Crystal record: TaPtSe5 (Cmcm)

The starting structure is a guess, made by putting other elements into another crystal's structure, and relaxing or resizing it with learned potentials.

The geometry is from r2SCAN+D3(BJ) (VASP, 450 eV cutoff) under symmetry constraints. Single-point runs followed with the hybrid HSE06+D3(BJ) (VASP) and the hybrid N12-SX (VASP). Values from rev-vdW-DF2 (VASP) follow a separate relaxation.

Computing times, on virtual CPUs of a shared Intel Xeon server
Method | k-points | One run
r2SCAN+D3(BJ) (VASP) | 9×9×2 | not given
r2SCAN+D3(BJ) (GPAW) | 9×9×2 | 12 min on 8 CPUs
rev-vdW-DF2 (VASP) | 9×9×2 | not given
r2SCAN (VASP) | 9×9×2 | not given
MS-B86bl (VASP) | 9×9×2 | not given
HSE06+D3(BJ) (VASP) | 8×8×2 | not given
N12-SX (VASP) | 8×8×2 | not given
One run is the wall time to compute the 14-atom cell from scratch, at fixed geometry with those k-points, plus any analysis of its bands, orbitals and charges, which differs between methods. HSE06+D3(BJ) (VASP) takes its exact exchange from every second k-point along each axis. N12-SX (VASP) takes its exact exchange from every second k-point along each axis.

HSE06+D3(BJ) tends to make a metal's bands too wide and its moments too large, so a GGA is often nearer to measurement. N12-SX tends to make a metal's bands too wide and its moments too large, so a GGA is often nearer to measurement. N12-SX is a screened hybrid of the Minnesota family, on a nonseparable gradient form that was fitted to molecules and solids. The density of states is a broadened average over interpolated bands, and can be 20% or more from the value at the Fermi level itself.

The crystal is orthorhombic (Cmcm). Its primitive cell in extended XYZ format, in Å:
14
Lattice="1.7563 -6.2758 0 1.7563 6.2758 0 0 0 14.3165" pbc="T T T"
Se 1.756 4.252 3.579
Se 1.756 -4.252 10.737
Se 1.756 -4.993 2.125
Se 1.756 4.993 12.192
Se 1.756 4.993 9.283
Se 1.756 -4.993 5.034
Se 1.756 -1.37 1.146
Se 1.756 1.37 13.171
Se 1.756 1.37 8.304
Se 1.756 -1.37 6.013
Ta 1.756 -0.093 3.579
Ta 1.756 0.093 10.737
Pt 0 0 0
Pt 0 0 7.158

Property | Method and value
Formation energy (eV/atom) | r2SCAN+D3(BJ) gives −0.595, rev-vdW-DF2 gives −0.521
Volume per atom (Å³) | r2SCAN+D3(BJ) gives 22.54, rev-vdW-DF2 gives 22.72
Density of states within 0.4 eV of E_F (states/eV per atom) | r2SCAN+D3(BJ) gives 0.25, HSE06+D3(BJ) gives 0.18, rev-vdW-DF2 gives 0.30, N12-SX gives 0.18

It has no band gap in r2SCAN+D3(BJ), and the states at the Fermi level are mainly Se p. It has none in HSE06+D3(BJ) or N12-SX either.